Relaxed structures from a DFT study of an adatom of Pt on free-standing monolayer 1T-PtSe2

They can include metastable forms and reference structures, such as a clean host or a free molecule. Learned potentials proposed many of the starting structures, and made any amorphous part.

A slab (Pt26Se50, charge +2), relaxed in r2SCAN+rVV10:
76
Lattice="18.4222 0 0 -9.2111 15.9541 0 0 0 19" pbc="T T F"
Se 12.946 1.049 7.64
Se 9.204 1.055 7.612
Se 7.359 4.248 7.613
Se 11.078 4.267 7.602
Se 14.776 4.262 7.647
Se 5.511 7.425 7.623
Se 9.224 7.491 7.64
Se 12.921 7.474 7.649
Se 3.657 10.618 7.636
Se 7.355 10.641 7.63
Se 1.821 13.82 7.624
Se 5.528 13.809 7.632
Se 5.436 1.009 7.725
Se 16.632 1.068 7.668
Se 0.031 4.22 7.717
Se 3.643 4.211 7.707
Se -1.835 7.448 7.682
Se 1.829 7.426 7.674
Se -0.021 10.631 7.675
Se -3.697 10.676 7.718
Se 11.085 10.678 7.671
Se -1.896 13.809 7.705
Se 9.161 13.795 7.721
Se 1.834 0.956 7.926
Se -5.62 13.87 7.924
Pt 11.069 0.007 8.934
Pt 14.758 0.002 8.948
Pt 9.227 3.198 8.921
Pt 12.909 3.19 8.938
Pt 7.383 6.387 8.935
Pt 11.06 6.392 8.939
Pt 5.507 9.551 8.949
Pt 9.223 9.584 8.948
Pt 3.66 12.754 8.95
Pt 7.379 0.003 8.994
Pt -1.834 3.178 9.006
Pt 5.535 3.192 8.996
Pt -3.679 6.384 8.99
Pt 0 6.372 9.013
Pt 3.68 6.366 8.987
Pt -5.532 9.585 9.01
Pt -1.849 9.575 9.014
Pt 1.829 9.563 8.986
Pt 7.285 12.711 9.018
Pt -0.011 12.764 8.986
Pt 1.837 3.164 9.096
Pt 10.964 12.684 9.089
Pt -3.706 12.769 9.096
Pt 9.095 15.913 9.088
Pt 3.707 0.009 9.291
Se 11.06 2.137 10.26
Se 14.731 2.108 10.302
Se 7.414 2.15 10.284
Se -1.855 5.304 10.329
Se 1.847 5.329 10.349
Se 5.565 5.332 10.283
Se 9.224 5.316 10.261
Se 12.877 5.306 10.271
Se -3.701 8.503 10.33
Se -0.005 8.503 10.326
Se 3.686 8.497 10.294
Se 7.379 8.523 10.269
Se 11.033 8.511 10.304
Se 5.447 11.65 10.304
Se -1.827 11.696 10.35
Se 1.836 11.704 10.294
Se 0.036 14.914 10.282
Se 3.706 14.889 10.269
Se -0.039 2.089 10.419
Se 3.747 2.242 10.449
Se -5.575 11.686 10.421
Se -3.548 14.884 10.447
Se 9.059 11.769 10.52
Se 7.355 14.714 10.525
Pt 9.864 14.203 10.959
Se -6.656 15.294 11.398

A slab (Pt26Se50, charge +2), relaxed in r2SCAN+rVV10:
76
Lattice="18.4222 0 0 -9.2111 15.9541 0 0 0 19" pbc="T T F"
Se 16.423 1.152 7.593
Se 9.172 1.069 7.846
Se 12.856 1.069 7.778
Se 10.972 4.303 7.797
Se 14.716 4.285 7.782
Se 0.032 4.202 7.913
Se 7.289 4.266 7.905
Se -1.818 7.436 7.89
Se 9.163 7.509 7.906
Se 12.874 7.477 7.853
Se -3.667 10.647 7.927
Se 0.019 10.624 7.928
Se -1.844 13.805 7.924
Se 1.86 13.81 7.886
Se 5.584 13.825 7.91
Se 1.846 0.993 7.996
Se 5.445 1.029 7.977
Se 3.619 4.209 7.998
Se 1.84 7.428 7.952
Se 5.486 7.468 7.956
Se 3.696 10.645 7.951
Se 7.375 10.714 7.998
Se 11.044 10.725 7.982
Se -5.523 13.825 8.02
Se 9.273 13.858 7.996
Pt 18.149 0.157 8.978
Pt 14.712 0.079 9.106
Pt 12.836 3.225 9.075
Pt 16.501 3.168 9.107
Pt 11.051 0.017 9.158
Pt 9.173 3.207 9.171
Pt -0.005 6.344 9.243
Pt 7.342 6.398 9.242
Pt 11.021 6.408 9.174
Pt 14.723 6.372 9.163
Pt -5.52 9.572 9.232
Pt -1.828 9.554 9.237
Pt 0.022 12.759 9.235
Pt 3.711 12.786 9.24
Pt -1.838 15.949 9.226
Pt 1.819 3.117 9.331
Pt 5.497 3.168 9.28
Pt 3.667 6.363 9.287
Pt 1.852 9.566 9.264
Pt 5.533 9.597 9.287
Pt 9.215 9.611 9.282
Pt -3.657 12.748 9.29
Pt 7.417 12.82 9.328
Pt -7.337 12.799 9.391
Pt -5.536 15.909 9.388
Se 11.044 2.164 10.449
Se 14.649 2.177 10.431
Se -1.884 5.256 10.503
Se 9.204 5.322 10.515
Se 12.859 5.306 10.453
Se -3.69 8.468 10.525
Se 0.032 14.916 10.521
Se 3.71 14.957 10.499
Se 7.384 2.128 10.552
Se 1.815 5.283 10.612
Se 5.531 5.304 10.592
Se -0.001 8.475 10.567
Se 3.694 8.503 10.594
Se 7.382 8.513 10.592
Se 11.059 8.497 10.556
Se -5.485 11.639 10.622
Se -1.801 11.676 10.579
Se 1.869 11.717 10.565
Se 5.54 11.742 10.61
Se -3.605 14.886 10.618
Se 7.314 15.003 10.647
Se -0.119 2.114 10.653
Se 3.674 2.106 10.676
Se 9.221 11.722 10.676
Se -6.817 14.578 11.24
Pt -8.814 15.719 11.407

A slab (Pt26Se50, charge +2, net moment 2 μB), relaxed in r2SCAN+rVV10:
76
Lattice="18.4222 0 0 -9.2111 15.9541 0 0 0 19" pbc="T T F"
Se 16.484 1.12 7.538
Se 12.881 1.055 7.648
Se 11.011 4.28 7.642
Se 14.739 4.273 7.648
Se 9.189 1.056 7.69
Se 7.315 4.258 7.722
Se -1.819 7.443 7.729
Se 9.182 7.492 7.723
Se 12.891 7.47 7.69
Se 1.856 13.81 7.729
Se 1.845 1.024 7.835
Se 5.46 1.041 7.792
Se 0.032 4.223 7.755
Se 3.641 4.227 7.807
Se 1.84 7.439 7.775
Se 5.5 7.461 7.764
Se 0.011 10.631 7.762
Se 3.689 10.642 7.775
Se -3.674 10.652 7.76
Se 7.371 10.689 7.807
Se 11.04 10.707 7.793
Se -5.535 13.833 7.85
Se -1.85 13.811 7.76
Se 5.571 13.816 7.754
Se 9.247 13.845 7.835
Pt 18.224 0.114 8.919
Pt 12.865 3.21 8.94
Pt 11.057 0.01 9.01
Pt 14.724 0.051 8.983
Pt 9.194 3.199 9.002
Pt 16.529 3.179 8.983
Pt 11.038 6.395 9.002
Pt 14.732 6.375 9.01
Pt 7.373 0.001 9.061
Pt 5.513 3.183 9.097
Pt 0 6.362 9.08
Pt 3.678 6.375 9.102
Pt 7.356 6.39 9.055
Pt -5.524 9.57 9.061
Pt -1.834 9.563 9.073
Pt 1.847 9.571 9.095
Pt 5.529 9.583 9.102
Pt 9.212 9.59 9.097
Pt -3.667 12.754 9.123
Pt 0.013 12.762 9.073
Pt 3.702 12.774 9.08
Pt 1.844 3.16 9.155
Pt -7.353 12.781 9.213
Pt 7.397 12.778 9.155
Pt -5.533 15.933 9.213
Se 11.056 2.157 10.303
Se 14.684 2.159 10.307
Se 9.215 5.317 10.339
Se 12.871 5.303 10.303
Se 7.391 2.137 10.377
Se -1.87 5.277 10.356
Se 1.833 5.313 10.44
Se 5.541 5.316 10.409
Se -3.692 8.476 10.364
Se -0.004 8.489 10.404
Se 3.693 8.505 10.417
Se 7.378 8.499 10.409
Se 11.057 8.487 10.377
Se -1.812 11.683 10.414
Se 1.858 11.714 10.404
Se 5.526 11.711 10.44
Se 0.026 14.915 10.364
Se 3.707 14.937 10.356
Se -0.051 2.119 10.482
Se 3.694 2.133 10.495
Se -5.488 11.641 10.455
Se 9.211 11.691 10.495
Se -3.613 14.888 10.455
Se 7.35 14.939 10.483
Se -6.913 14.629 10.885
Pt -8.866 15.754 11.462

A slab (Pt26Se50), relaxed in r2SCAN+rVV10:
76
Lattice="18.4222 0 0 -9.2111 15.9541 0 0 0 19" pbc="T T F"
Se 9.186 1.081 7.632
Se 12.894 1.074 7.603
Se 16.551 1.105 7.605
Se 11.005 4.277 7.615
Se 14.712 4.281 7.585
Se -1.832 7.45 7.644
Se 12.868 7.453 7.624
Se 0.03 4.237 7.694
Se 7.321 4.259 7.7
Se 1.854 7.441 7.695
Se 5.516 7.451 7.721
Se 9.178 7.472 7.693
Se 0.016 10.636 7.676
Se 3.702 10.639 7.707
Se -3.679 10.654 7.697
Se 11.026 10.675 7.745
Se -1.851 13.821 7.7
Se 1.858 13.82 7.652
Se 5.57 13.819 7.726
Se 5.462 1.059 7.758
Se 3.659 4.223 7.759
Se 7.384 10.668 7.775
Se 1.819 0.964 7.928
Se -5.521 13.834 7.861
Se 9.271 13.846 7.911
Pt 11.052 0.016 8.941
Pt 12.87 3.212 8.914
Pt 16.543 3.224 8.949
Pt 14.726 6.389 8.941
Pt 7.382 0.005 9.005
Pt 14.705 0.045 8.975
Pt 9.193 3.2 8.976
Pt -0.002 6.381 8.996
Pt 3.675 6.377 9.044
Pt 7.355 6.386 9.033
Pt 11.037 6.389 8.971
Pt -5.518 9.555 8.997
Pt -1.829 9.566 8.993
Pt 1.849 9.573 9.014
Pt 0.019 12.765 8.996
Pt 3.692 12.773 9.016
Pt 18.242 0.068 9.092
Pt 1.82 3.172 9.104
Pt 5.507 3.187 9.074
Pt 5.526 9.575 9.053
Pt 9.209 9.576 9.072
Pt -3.645 12.746 9.084
Pt 7.377 12.758 9.131
Pt -7.301 12.729 9.215
Pt -5.492 15.934 9.222
Se 7.39 2.126 10.343
Se 11.053 2.142 10.264
Se 14.693 2.177 10.266
Se -1.874 5.331 10.286
Se 9.215 5.315 10.319
Se 12.887 5.315 10.257
Se -3.674 8.483 10.298
Se 0 8.502 10.321
Se 11.073 8.485 10.334
Se -1.783 11.672 10.349
Se 1.849 11.708 10.328
Se 0.034 14.908 10.296
Se 3.666 14.929 10.299
Se -0.107 2.191 10.384
Se 1.817 5.335 10.364
Se 5.522 5.325 10.376
Se 3.675 8.508 10.357
Se 7.363 8.498 10.381
Se -5.438 11.585 10.416
Se 5.492 11.694 10.389
Se -3.553 14.878 10.426
Se 3.68 2.151 10.466
Se 9.216 11.682 10.468
Se 7.265 14.89 10.456
Se -6.731 14.513 10.927
Pt 9.55 15.087 11.415

A slab (Pt26Se50), relaxed in r2SCAN+rVV10:
76
Lattice="18.4222 0 0 -9.2111 15.9541 0 0 0 19" pbc="T T F"
Se 1.911 1.101 7.494
Se 16.519 1.101 7.492
Se 9.215 13.752 7.493
Se 5.551 1.07 7.572
Se 9.214 1.06 7.582
Se 12.876 1.07 7.57
Se 0.003 4.244 7.585
Se 3.703 4.27 7.572
Se 7.376 4.257 7.569
Se 11.052 4.257 7.569
Se 14.724 4.271 7.571
Se -1.838 7.444 7.589
Se 1.844 7.444 7.589
Se 5.526 7.447 7.582
Se 9.214 7.441 7.569
Se 12.902 7.448 7.583
Se -3.682 10.638 7.59
Se 0.003 10.636 7.589
Se 3.688 10.638 7.589
Se 7.366 10.614 7.571
Se 11.062 10.614 7.572
Se -5.532 13.832 7.587
Se -1.841 13.826 7.59
Se 1.847 13.826 7.589
Se 5.539 13.832 7.585
Pt 0.004 0 8.679
Pt 3.696 0.019 8.892
Pt 7.375 0.002 8.909
Pt 11.053 0.002 8.908
Pt 14.733 0.019 8.889
Pt 1.866 3.188 8.891
Pt 5.54 3.197 8.894
Pt 9.214 3.192 8.898
Pt 12.888 3.197 8.893
Pt 16.563 3.188 8.89
Pt -3.684 6.383 8.908
Pt 0.003 6.375 8.911
Pt 3.69 6.383 8.908
Pt 7.373 6.381 8.898
Pt 11.055 6.381 8.898
Pt -5.524 9.569 8.909
Pt -1.839 9.573 8.913
Pt 1.845 9.573 8.912
Pt 5.53 9.57 8.908
Pt 9.214 9.561 8.893
Pt 7.385 12.748 8.89
Pt 11.044 12.747 8.891
Pt -3.687 12.767 8.912
Pt 0.003 12.763 8.913
Pt 3.693 12.767 8.91
Se 0.002 2.076 10.188
Se 3.696 2.132 10.219
Se 7.374 2.132 10.227
Se 11.054 2.132 10.227
Se 14.732 2.132 10.217
Se -1.841 5.307 10.232
Se 1.847 5.308 10.232
Se 5.535 5.318 10.227
Se 9.214 5.318 10.221
Se 12.893 5.318 10.227
Se -3.681 8.509 10.239
Se 0.003 8.505 10.235
Se 3.687 8.509 10.238
Se 7.375 8.504 10.227
Se 11.053 8.504 10.227
Se -5.533 11.703 10.233
Se -1.842 11.701 10.236
Se 1.849 11.702 10.235
Se 5.54 11.704 10.231
Se 9.214 11.69 10.218
Se -7.408 14.915 10.19
Se -3.689 14.897 10.233
Se 0.003 14.89 10.238
Se 3.696 14.898 10.231
Se 7.417 14.917 10.187
Pt -9.203 15.952 11.508

A slab (Pt26Se50, net moment 2 μB), relaxed in r2SCAN+rVV10:
76
Lattice="18.4222 0 0 -9.2111 15.9541 0 0 0 19" pbc="T T F"
Se 5.519 1.056 7.348
Se 9.215 1.056 7.347
Se 3.741 4.293 7.304
Se 7.371 4.255 7.317
Se 11.027 4.271 7.308
Se 5.522 7.449 7.326
Se 9.212 7.445 7.317
Se 12.905 7.448 7.347
Se 7.365 10.571 7.304
Se 11.057 10.648 7.348
Se 1.829 1.064 7.391
Se 12.898 1.056 7.371
Se 16.559 1.077 7.413
Se -0.01 4.222 7.42
Se 14.747 4.258 7.372
Se -1.835 7.44 7.376
Se 1.83 7.438 7.366
Se -3.677 10.637 7.36
Se 0.002 10.636 7.367
Se 3.686 10.652 7.366
Se -5.528 13.829 7.364
Se -1.838 13.822 7.36
Se 1.852 13.825 7.375
Se 9.205 13.84 7.391
Se 5.551 13.853 7.42
Pt 7.369 6.383 8.643
Pt 3.685 0 8.69
Pt 7.367 0 8.674
Pt 11.048 0.002 8.691
Pt 14.72 0.028 8.749
Pt 18.411 0.008 8.721
Pt 1.879 3.195 8.687
Pt 5.531 3.197 8.652
Pt 9.207 3.194 8.653
Pt 12.877 3.203 8.667
Pt 16.548 3.194 8.749
Pt -3.688 6.386 8.691
Pt 0.001 6.374 8.709
Pt 3.689 6.38 8.667
Pt 11.05 6.386 8.653
Pt -5.526 9.576 8.674
Pt -1.839 9.572 8.691
Pt 1.845 9.572 8.686
Pt 5.532 9.571 8.667
Pt 9.209 9.568 8.652
Pt 7.385 12.731 8.688
Pt -7.368 12.765 8.691
Pt -3.682 12.763 8.685
Pt 0.003 12.763 8.691
Pt 3.693 12.768 8.709
Se 3.705 2.136 10.002
Se 7.366 2.134 9.985
Se 11.039 2.144 9.992
Se -1.855 5.337 10.045
Se 1.864 5.309 10.011
Se 5.539 5.32 9.98
Se 9.206 5.322 9.969
Se 12.875 5.324 9.992
Se -3.692 8.515 10.009
Se 0.006 8.511 10.016
Se 3.694 8.504 9.999
Se 7.375 8.499 9.98
Se 11.047 8.51 9.985
Se -5.525 11.697 10.006
Se -1.842 11.701 10.013
Se 1.845 11.695 10.016
Se 5.545 11.687 10.012
Se 9.215 11.679 10.003
Se -7.367 14.891 10.03
Se -3.68 14.892 10.006
Se -0.008 14.896 10.009
Se 3.663 14.894 10.044
Se -0.13 2.085 10.147
Se 14.688 2.157 10.063
Se 7.341 15.025 10.146
Pt 17.04 0.799 11.696

A slab (Pt26Se50, charge +1, net moment 1 μB), relaxed in r2SCAN+rVV10:
76
Lattice="18.4222 0 0 -9.2111 15.9541 0 0 0 19" pbc="T T F"
Se 14.708 4.282 7.528
Se 12.922 1.047 7.598
Se 9.196 1.056 7.615
Se 16.567 1.116 7.554
Se 7.32 4.242 7.648
Se 0.024 4.261 7.622
Se 11.009 4.256 7.57
Se -1.834 7.464 7.595
Se 1.852 7.456 7.645
Se 9.176 7.471 7.638
Se 12.866 7.456 7.569
Se 0.016 10.646 7.642
Se -3.681 10.656 7.644
Se 1.872 13.82 7.636
Se 5.447 1.041 7.712
Se 3.654 4.226 7.693
Se 5.514 7.452 7.664
Se 3.703 10.65 7.676
Se 7.379 10.68 7.736
Se 11.022 10.68 7.699
Se -1.852 13.82 7.661
Se 5.593 13.817 7.709
Se 1.788 0.987 7.834
Se -5.54 13.821 7.782
Se 9.248 13.849 7.862
Pt 11.069 0.011 8.93
Pt 14.759 0.052 8.945
Pt 9.193 3.189 8.935
Pt 12.876 3.204 8.871
Pt 16.542 3.241 8.887
Pt -0.004 6.394 8.943
Pt 11.035 6.38 8.913
Pt 14.722 6.394 8.886
Pt -1.833 9.574 8.949
Pt 12.899 9.552 8.944
Pt 7.368 0 8.973
Pt 18.238 0.091 9.036
Pt 1.812 3.184 9.028
Pt 5.498 3.18 9.016
Pt 3.673 6.378 8.986
Pt 7.353 6.376 8.974
Pt 1.85 9.58 8.977
Pt 5.526 9.568 9.009
Pt 9.209 9.565 9.018
Pt -3.661 12.746 9.027
Pt 0.018 12.77 8.966
Pt 3.706 12.774 8.997
Pt 7.384 12.745 9.123
Pt -5.546 15.93 9.145
Pt -7.32 12.72 9.152
Se 11.059 2.148 10.238
Se 14.715 2.188 10.23
Se -1.877 5.338 10.229
Se 12.885 5.312 10.201
Se -3.682 8.485 10.245
Se 7.377 2.128 10.3
Se -0.114 2.208 10.33
Se 1.815 5.334 10.302
Se 5.519 5.316 10.315
Se 9.213 5.309 10.264
Se -0.004 8.507 10.278
Se 3.678 8.501 10.31
Se 7.367 8.483 10.326
Se 11.07 8.471 10.278
Se -1.8 11.682 10.305
Se 1.852 11.713 10.3
Se 0.028 14.913 10.269
Se 3.711 14.933 10.283
Se 3.657 2.149 10.397
Se -5.45 11.588 10.361
Se 5.498 11.673 10.37
Se 9.225 11.654 10.434
Se -3.608 14.877 10.37
Se 7.296 14.839 10.504
Se -6.846 14.55 10.797
Pt 9.496 15.238 11.472

A slab (Pt26Se50, charge +1, net moment 1 μB), relaxed in r2SCAN+rVV10:
76
Lattice="18.4222 0 0 -9.2111 15.9541 0 0 0 19" pbc="T T F"
Se 9.212 1.05 7.532
Se 1.907 1.098 7.487
Se 5.532 1.059 7.545
Se 12.886 1.053 7.531
Se 16.536 1.078 7.483
Se 3.686 4.259 7.545
Se 7.376 4.256 7.507
Se 11.064 4.256 7.51
Se 5.517 7.449 7.532
Se 9.22 7.45 7.51
Se 12.913 7.453 7.54
Se 7.357 10.628 7.531
Se 5.528 13.825 7.549
Se 9.202 13.775 7.482
Se 0.007 4.227 7.579
Se 14.756 4.249 7.552
Se -1.831 7.437 7.567
Se 1.832 7.436 7.566
Se -3.685 10.647 7.567
Se -0.006 10.631 7.568
Se 3.674 10.633 7.555
Se 11.059 10.651 7.552
Se -5.546 13.844 7.579
Se -1.854 13.819 7.566
Se 1.836 13.816 7.555
Pt 0.007 0 8.682
Pt 5.55 3.202 8.847
Pt 9.219 3.192 8.836
Pt 12.889 3.19 8.847
Pt 7.376 6.383 8.836
Pt 11.058 6.382 8.842
Pt 9.209 9.563 8.846
Pt 3.702 0.037 8.891
Pt 7.372 0.003 8.872
Pt 14.728 0.008 8.859
Pt 1.885 3.186 8.891
Pt 16.557 3.163 8.881
Pt 0.002 6.365 8.898
Pt 3.69 6.381 8.872
Pt 14.74 6.373 8.876
Pt -1.846 9.569 8.89
Pt 1.838 9.567 8.887
Pt 5.523 9.568 8.866
Pt 12.891 9.576 8.876
Pt 7.372 12.746 8.859
Pt -3.697 12.77 8.898
Pt -0.006 12.759 8.887
Pt 3.683 12.76 8.878
Pt 11.018 12.754 8.881
Pt 1.839 15.95 8.866
Se 0.039 2.109 10.221
Se 7.385 2.143 10.176
Se 11.052 2.136 10.172
Se 14.716 2.119 10.195
Se 3.728 2.15 10.209
Se -1.849 5.293 10.215
Se 1.859 5.314 10.22
Se 5.551 5.321 10.176
Se 9.217 5.318 10.158
Se 12.883 5.311 10.182
Se -3.698 8.499 10.201
Se -0.004 8.499 10.214
Se 3.691 8.504 10.2
Se 7.377 8.499 10.172
Se 11.042 8.498 10.182
Se -5.549 11.702 10.216
Se -1.852 11.699 10.214
Se 1.843 11.698 10.207
Se 5.533 11.697 10.197
Se 9.194 11.68 10.195
Se -7.353 14.921 10.231
Se -3.678 14.905 10.22
Se 0.001 14.896 10.2
Se 3.689 14.894 10.196
Se 7.427 14.918 10.167
Pt 0.14 0.069 11.518

A slab (Pt26Se50, charge +1, net moment 1 μB), relaxed in r2SCAN+rVV10:
76
Lattice="18.4222 0 0 -9.2111 15.9541 0 0 0 19" pbc="T T F"
Se 3.702 4.264 7.348
Se 1.859 1.061 7.382
Se 5.528 1.054 7.377
Se 9.206 1.06 7.379
Se 12.866 1.088 7.373
Se 16.629 1.091 7.353
Se 14.73 4.234 7.449
Se 0.006 4.268 7.384
Se 7.386 4.262 7.362
Se 11.076 4.253 7.423
Se -1.856 7.437 7.421
Se 1.834 7.45 7.377
Se 12.908 7.44 7.433
Se 5.542 7.455 7.362
Se 9.231 7.456 7.399
Se -3.692 10.63 7.424
Se -0.012 10.629 7.397
Se 3.679 10.632 7.377
Se 11.056 10.648 7.432
Se 7.38 10.657 7.422
Se -5.54 13.817 7.42
Se -1.853 13.818 7.397
Se 1.837 13.823 7.377
Se 5.534 13.788 7.371
Se 9.191 13.828 7.447
Pt 14.745 0.002 8.62
Pt 0.029 0.038 8.732
Pt 3.693 0.004 8.72
Pt -1.793 3.195 8.734
Pt 1.874 3.208 8.686
Pt 5.538 3.195 8.683
Pt 9.209 3.192 8.705
Pt 0.009 6.385 8.721
Pt 3.694 6.388 8.683
Pt 7.375 6.385 8.698
Pt 11.056 6.378 8.74
Pt -1.845 9.569 8.739
Pt 1.84 9.572 8.71
Pt 5.527 9.569 8.703
Pt 9.209 9.576 8.739
Pt -3.688 12.761 8.738
Pt -0.004 12.76 8.714
Pt 3.679 12.756 8.701
Pt -1.843 15.951 8.711
Pt 1.834 15.952 8.702
Pt 12.864 3.179 8.769
Pt 14.74 6.371 8.764
Pt -5.527 9.571 8.754
Pt 7.343 12.74 8.768
Pt 11.046 12.769 8.763
Se 3.705 2.147 10.019
Se 7.369 2.135 10.019
Se 0.052 2.155 10.045
Se 1.871 5.324 10.019
Se 5.532 5.321 10.008
Se 9.197 5.314 10.045
Se 0.011 8.508 10.049
Se 3.693 8.504 10.018
Se 7.359 8.498 10.044
Se 1.843 11.701 10.034
Se -3.68 14.899 10.048
Se 0.002 14.889 10.035
Se 3.711 14.904 9.998
Se 11.023 2.107 10.059
Se 14.843 2.068 10.056
Se -1.817 5.315 10.072
Se 12.888 5.308 10.092
Se -3.682 8.505 10.076
Se 11.041 8.502 10.064
Se -5.528 11.702 10.076
Se -1.837 11.702 10.054
Se 5.495 11.682 10.057
Se 9.2 11.697 10.091
Se -7.357 14.913 10.07
Se 7.373 15.01 10.057
Pt 15.707 0.56 11.652

A slab (Pt26Se50, charge +2, net moment 2 μB), relaxed in HSE06:
76
Lattice="18.4601 0 0 -9.23 15.9869 0 0 0 19" pbc="T T F"
Se 16.541 1.108 7.545
Se 12.915 1.055 7.628
Se 11.043 4.283 7.603
Se 14.774 4.275 7.629
Se 5.476 1.038 7.74
Se 9.212 1.053 7.653
Se 0.023 4.231 7.726
Se 7.34 4.264 7.664
Se -1.824 7.458 7.701
Se 1.84 7.455 7.739
Se 5.509 7.477 7.713
Se 9.207 7.499 7.664
Se 12.925 7.484 7.653
Se -3.679 10.674 7.724
Se 0.01 10.652 7.732
Se 3.694 10.666 7.739
Se 11.07 10.726 7.739
Se -1.853 13.837 7.724
Se 1.859 13.838 7.701
Se 5.577 13.852 7.725
Se 1.872 1.04 7.751
Se 3.652 4.243 7.751
Se 7.382 10.703 7.75
Se 9.265 13.847 7.75
Se -5.545 13.86 7.799
Pt 18.32 0.082 8.844
Pt 14.752 0.051 8.95
Pt 9.214 3.205 8.935
Pt 12.89 3.216 8.896
Pt 11.062 6.405 8.935
Pt 7.386 -0.001 8.998
Pt 11.076 0.009 8.96
Pt 5.532 3.193 9.014
Pt 16.562 3.186 8.95
Pt 0 6.375 9.028
Pt 3.687 6.389 9.034
Pt 7.374 6.401 8.976
Pt 14.761 6.391 8.961
Pt -5.536 9.591 8.998
Pt -1.838 9.583 9.02
Pt 1.851 9.59 9.038
Pt 5.541 9.599 9.034
Pt 9.231 9.601 9.014
Pt 0.012 12.788 9.02
Pt 3.709 12.8 9.027
Pt 1.86 3.167 9.075
Pt -7.37 12.798 9.131
Pt -3.677 12.781 9.061
Pt 7.418 12.793 9.074
Pt -5.538 15.971 9.132
Se 11.071 2.163 10.228
Se 14.708 2.167 10.246
Se 9.232 5.328 10.244
Se 12.892 5.318 10.228
Se 7.403 2.145 10.283
Se -1.876 5.29 10.286
Se 5.559 5.325 10.31
Se -3.705 8.497 10.287
Se -0.002 8.507 10.329
Se 3.705 8.519 10.332
Se 7.398 8.511 10.309
Se 11.074 8.504 10.283
Se -1.822 11.71 10.337
Se 1.862 11.736 10.328
Se 0.019 14.947 10.286
Se 3.711 14.967 10.285
Se -0.034 2.086 10.363
Se 3.712 2.142 10.386
Se 1.843 5.317 10.353
Se -5.511 11.675 10.367
Se 5.547 11.733 10.352
Se 9.231 11.702 10.385
Se -3.636 14.923 10.367
Se 7.407 14.973 10.362
Se -6.964 14.678 10.778
Pt -8.91 15.802 11.455

A slab (Pt26Se50, charge +2), relaxed in HSE06:
76
Lattice="18.4601 0 0 -9.23 15.9869 0 0 0 19" pbc="T T F"
Se 16.56 1.097 7.535
Se 9.216 1.049 7.629
Se 12.92 1.052 7.61
Se 7.352 4.26 7.63
Se 11.056 4.275 7.583
Se 14.78 4.272 7.61
Se 9.217 7.491 7.629
Se 12.929 7.482 7.629
Se 5.48 1.039 7.703
Se 1.873 1.054 7.701
Se 0.023 4.24 7.685
Se 3.662 4.25 7.703
Se -1.828 7.462 7.669
Se 1.84 7.459 7.697
Se 5.516 7.473 7.669
Se -3.684 10.676 7.691
Se 0.005 10.656 7.696
Se 3.69 10.665 7.697
Se 7.381 10.69 7.703
Se 11.07 10.722 7.703
Se -1.857 13.84 7.691
Se 1.855 13.84 7.669
Se 5.57 13.848 7.685
Se 9.254 13.838 7.7
Se -5.552 13.864 7.757
Pt 18.35 0.064 8.822
Pt 11.078 0.006 8.936
Pt 14.76 0.038 8.923
Pt 9.222 3.201 8.909
Pt 12.901 3.21 8.88
Pt 16.578 3.186 8.923
Pt 7.379 6.398 8.938
Pt 11.069 6.401 8.909
Pt 14.764 6.391 8.936
Pt 7.383 0.001 8.968
Pt 1.867 3.181 9.027
Pt 5.537 3.196 8.975
Pt 0.001 6.381 8.99
Pt 3.691 6.393 8.99
Pt -5.539 9.593 8.968
Pt -1.842 9.587 8.987
Pt 1.848 9.591 8.999
Pt 5.539 9.594 8.99
Pt 9.23 9.594 8.974
Pt -3.684 12.786 9.025
Pt 0.007 12.789 8.987
Pt 3.705 12.796 8.99
Pt 7.409 12.78 9.027
Pt -7.381 12.798 9.087
Pt -5.543 15.981 9.087
Se 11.076 2.159 10.208
Se 14.728 2.155 10.222
Se 9.234 5.327 10.214
Se 12.899 5.316 10.208
Se 0 2.082 10.317
Se 7.403 2.147 10.251
Se 3.714 2.151 10.343
Se -1.867 5.291 10.255
Se 1.849 5.325 10.31
Se 5.559 5.328 10.268
Se -3.705 8.501 10.258
Se -0.003 8.511 10.292
Se 3.703 8.52 10.292
Se 7.396 8.509 10.268
Se 11.073 8.503 10.251
Se -5.517 11.683 10.333
Se -1.829 11.714 10.302
Se 1.858 11.735 10.292
Se 5.543 11.724 10.309
Se 9.224 11.695 10.342
Se -3.646 14.924 10.333
Se 0.016 14.946 10.258
Se 7.427 14.947 10.317
Se 3.715 14.958 10.255
Se -7.005 14.702 10.69
Pt -8.914 15.805 11.465
